Relaxed structures: PbO2

In PbO2, every Pb atom was replaced by Si or Ge. Each began in the structure of PbO2, and the atoms and the lattice relaxed within its symmetry.

PbO2 (Pa-3), relaxed in LDA (our DFT code):
{"group": "Pa-3", "cell": {"a": 5.323}, "sites": [["O", "8c", 0.1639, 0.6639, 0.8361], ["Pb", "4a", 0, 0, 0]]}

PbO2 (Pa-3), relaxed in WC (SIESTA):
{"group": "Pa-3", "cell": {"a": 5.425}, "sites": [["O", "8c", 0.1636, 0.6636, 0.8364], ["Pb", "4a", 0, 0, 0]]}

SiO2 (Pa-3), relaxed in LDA (our DFT code):
{"group": "Pa-3", "cell": {"a": 4.417}, "sites": [["O", "8c", 0.1557, 0.6557, 0.8443], ["Si", "4a", 0, 0, 0]]}

GeO2 (Pa-3), relaxed in LDA (our DFT code):
{"group": "Pa-3", "cell": {"a": 4.667}, "sites": [["Ge", "4a", 0, 0, 0], ["O", "8c", 0.1563, 0.6563, 0.8437]]}
